Relaxed surfaces of Ba7Bi2O12 (R32)

Miller indices refer to the conventional cell with roughly a = 10.3 Å, c = 13.0 Å. A slab's termination, or an adsorbate's site, needn't be the most stable one. Unless it was free, the lattice is the bulk crystal's, which may come from another functional.

A (11-20) slab (14 Ba, 4 Bi and 24 O atoms), relaxed in r2SCAN+rVV10 with the first 18 atoms held:
42
Lattice="7.316 0 0 0.0026 10.3474 0 0 0 24.5832" pbc="T T F"
O 7.137 2.519 10.351
O 0.182 7.828 10.351
O 2.274 0.784 10.693
O 5.045 9.563 10.693
Ba 0.001 5.174 11.116
O 2.336 3.678 11.443
O 4.982 6.669 11.443
Ba 4.692 1.856 11.51
Ba 2.627 8.491 11.51
Ba 1.177 1.755 13.073
O 6.028 3.693 13.093
O 1.29 6.654 13.093
Ba 6.142 8.592 13.073
Ba 3.659 5.174 13.164
O 5.981 0.789 13.746
O 1.338 9.559 13.746
O 3.451 2.578 14.12
O 3.867 7.77 14.12
O 1.366 1.556 7.976
O 5.952 8.791 7.976
Ba 6.197 3.487 8.088
Ba 1.121 6.861 8.088
Ba 3.658 0 8.299
O 1.297 4.494 8.726
O 6.022 5.853 8.726
O 4.026 2.503 9.016
O 3.293 7.844 9.016
Ba 0 0 9.548
Bi 1.96 2.722 9.61
Bi 5.358 7.626 9.61
Bi 5.479 2.509 14.829
Bi 1.84 7.838 14.829
Ba 0.001 5.174 14.971
O 0.345 2.585 15.496
O 6.973 7.763 15.496
O 4.976 4.483 15.752
O 2.343 5.865 15.752
Ba 0 0 16.191
Ba 2.824 3.229 16.496
Ba 4.495 7.118 16.496
O 4.996 1.55 16.561
O 2.323 8.797 16.561

A (01-12) slab (28 Ba, 8 Bi and 48 O atoms), relaxed in r2SCAN+rVV10:
84
Lattice="7.316 0 0 0 20.691 0 0 0 26.1474" pbc="T T F"
Ba 7.121 0.304 7.829
Ba 3.852 8.747 8.177
Ba 0.043 16.939 8.219
O 5.13 1.182 8.713
O 1.098 14.491 8.716
O 1.356 3.832 8.805
O 4.723 11.348 8.808
O 6.29 19.079 9.145
O 2.622 6.916 9.372
O 2.193 17.268 9.389
O 5.852 8.608 9.513
Ba 6.094 13.488 9.694
Ba 6.244 3.507 9.801
Ba 2.435 12.106 9.87
Ba 2.699 1.912 9.959
O 0.243 0.719 10.233
Bi 1.905 5.195 10.286
O 3.831 14.775 10.344
O 0.07 11.111 10.396
Bi 1.87 15.455 10.396
Bi 5.466 -0.002 10.528
O 3.866 4.389 10.484
O 3.335 9.621 10.549
O 7.21 5.884 10.571
Bi 5.374 10.353 10.6
O 7.012 16.236 10.557
O 3.547 19.966 10.564
Ba 4.62 17.41 11.039
Ba 1.012 8.518 11.087
Ba 4.679 7.05 11.343
Ba 1.257 18.986 11.312
O 5.069 1.764 11.587
O 1.253 13.795 11.621
O 1.257 3.391 11.689
O 4.938 12.161 11.65
O 2.294 6.171 12.228
O 2.294 16.541 12.233
O 6.085 19.55 12.16
O 5.964 9.315 12.338
Ba 7.315 1.495 13.074
Ba 3.657 3.611 13.074
Ba 7.315 5.214 13.074
Ba 7.315 11.696 13.074
Ba 3.657 13.878 13.074
Ba 7.315 15.596 13.074
O 1.35 9.315 13.81
O 5.019 6.171 13.92
O 5.02 16.541 13.914
O 1.229 19.55 13.987
O 6.056 3.391 14.458
O 2.375 12.161 14.497
O 6.06 13.795 14.526
O 2.245 1.764 14.561
Ba 2.635 7.05 14.804
Ba 6.056 18.986 14.835
Ba 6.302 8.518 15.06
Ba 2.694 17.41 15.109
Bi 1.94 10.353 15.548
Bi 1.848 -0.002 15.619
O 0.104 5.884 15.576
O 3.978 9.621 15.599
O 0.301 16.236 15.591
O 3.766 19.966 15.583
O 3.448 4.389 15.663
O 7.243 11.111 15.751
O 3.483 14.775 15.804
Bi 5.444 15.455 15.752
O 7.071 0.719 15.915
Bi 5.408 5.195 15.861
Ba 4.614 1.912 16.188
Ba 1.069 3.507 16.346
Ba 4.878 12.106 16.277
Ba 1.219 13.488 16.453
O 1.461 8.608 16.635
O 4.691 6.916 16.776
O 5.121 17.268 16.758
O 1.024 19.079 17.003
O 5.957 3.832 17.342
O 2.591 11.348 17.34
O 2.183 1.182 17.434
O 6.215 14.491 17.431
Ba 7.27 16.939 17.928
Ba 3.462 8.747 17.97
Ba 0.192 0.304 18.318

A (10-11) slab (14 Ba, 4 Bi and 24 O atoms), relaxed in r2SCAN+rVV10 with the first 16 atoms held:
42
Lattice="7.316 0 0 -0.0013 7.316 0 0 0 29.4357" pbc="T T F"
Bi 1.895 5.42 12.142
O 3.862 4.983 12.704
O 2.271 0.182 12.751
Ba 6.137 3.66 12.863
O 5.04 1.291 13.86
Ba 7.313 0.003 14.04
Ba 2.622 2.627 14.04
O 1.285 5.045 14.22
Ba 3.654 6.142 15.216
O 0.177 2.276 15.328
O 4.977 3.868 15.375
Bi 5.415 1.901 15.938
O 6.023 7.139 16.313
O 3.447 1.339 16.375
Ba 7.312 4.694 16.664
O 2.331 5.984 17.49
Ba 3.766 6.056 8.08
O 0.05 2.452 8.214
O 4.925 3.955 8.441
Bi 5.478 1.983 8.812
O 5.972 7.158 8.827
O 3.582 1.228 9.007
Ba 7.268 4.909 9.299
Ba 1.279 1.283 10.24
O 2.353 6.003 10.157
O 5.97 2.18 10.797
Ba 4.701 7.298 11.484
O 1.359 3.469 11.686
O 7.133 6.012 11.739
Ba 1.143 1.127 17.669
O 5.987 2.365 17.87
Ba 4.753 7.268 18.747
O 1.406 3.439 18.878
O 7.133 6.1 19.15
Bi 1.925 5.415 19.492
Ba 6.259 3.626 20.031
O 3.903 4.874 19.973
O 2.127 0.219 20.139
O 5.365 1.4 20.908
Ba 2.951 2.528 20.928
O 1.148 4.781 21.37
Ba 7.218 7.121 21.511

A (11-23) slab (28 Ba, 8 Bi and 48 O atoms), relaxed in r2SCAN+rVV10 with the first 33 atoms held:
84
Lattice="7.316 0 0 -0.0013 16.358 0 0 0 28.6718" pbc="T T F"
Ba 7.313 13.087 12.028
O 5.04 14.32 12.443
Ba 6.138 0.527 12.612
Ba 1.174 5.96 12.554
Ba 3.655 11.509 12.554
O 7.134 3.136 12.69
Bi 1.896 2.424 12.753
Ba 4.689 4.446 12.952
O 3.863 1.781 13.061
Ba 7.313 9.566 13.202
Ba 2.622 15.435 13.202
O 5.978 6.904 13.258
O 6.024 11.91 13.981
O 2.271 4.01 14.228
O 0.177 14.544 14.197
O 1.286 1.159 14.444
O 2.332 10.35 14.517
Bi 5.415 13.936 14.574
O 3.447 13.238 14.714
O 1.333 7.403 14.754
O 4.977 15.947 14.951
Ba 7.313 3.273 15.3
O 5.04 4.506 15.715
Ba 3.655 1.694 15.826
Ba 1.173 12.504 15.826
Ba 6.137 7.07 15.884
Bi 1.895 8.967 16.025
O 7.133 9.68 15.962
Ba 4.688 10.99 16.224
O 3.862 8.325 16.333
Ba 2.622 5.62 16.474
O 5.977 13.448 16.53
Ba 7.312 16.109 16.474
Bi 5.103 1.067 7.992
O 2.496 13.584 8.167
Ba 7.015 6.695 8.397
O 1.22 10.428 8.438
O 5.111 3.032 8.562
O 1.242 5.027 8.619
O 3.417 0.242 8.729
O 4.851 7.78 9.224
Ba 3.587 4.884 9.34
Ba 1.234 15.64 9.291
Ba 6.099 10.355 9.393
Bi 1.795 12.156 9.425
O 7.072 12.951 9.471
O 6.211 0.374 9.614
Ba 4.598 14.197 9.641
O 3.78 11.482 9.832
Ba 0.023 3.185 9.965
Ba 2.552 8.908 10.095
O 5.999 5.423 10.616
O 0.115 7.956 10.747
O 2.26 13.779 11.023
O 2.399 3.806 11.313
Bi 5.403 7.379 11.293
O 1.219 10.952 11.266
O 1.296 0.853 11.516
O 3.456 6.663 11.546
O 5.016 9.404 11.704
O 6.043 2.05 17.32
O 0.169 4.753 17.417
O 2.279 10.553 17.487
O 2.209 0.62 17.572
Bi 5.404 4.089 17.841
O 1.351 7.726 17.796
O 3.435 3.438 18.032
O 1.417 14.086 18.032
O 4.923 6.093 18.209
O 5.015 11.102 18.796
Ba 7.261 9.972 18.867
Ba 3.847 8.416 18.969
Ba 1.218 2.636 19.058
Ba 6.292 13.602 19.145
Bi 2.058 15.724 19.182
Ba 2.878 12.281 19.429
O -0.001 16.16 19.408
O 3.892 14.811 19.521
Ba 7.2 6.246 19.639
Ba 5.069 1.16 19.744
O 6.105 3.668 19.76
O 6.041 8.196 20.069
O 0.692 11.981 20.178
O 2.595 0.9 20.436
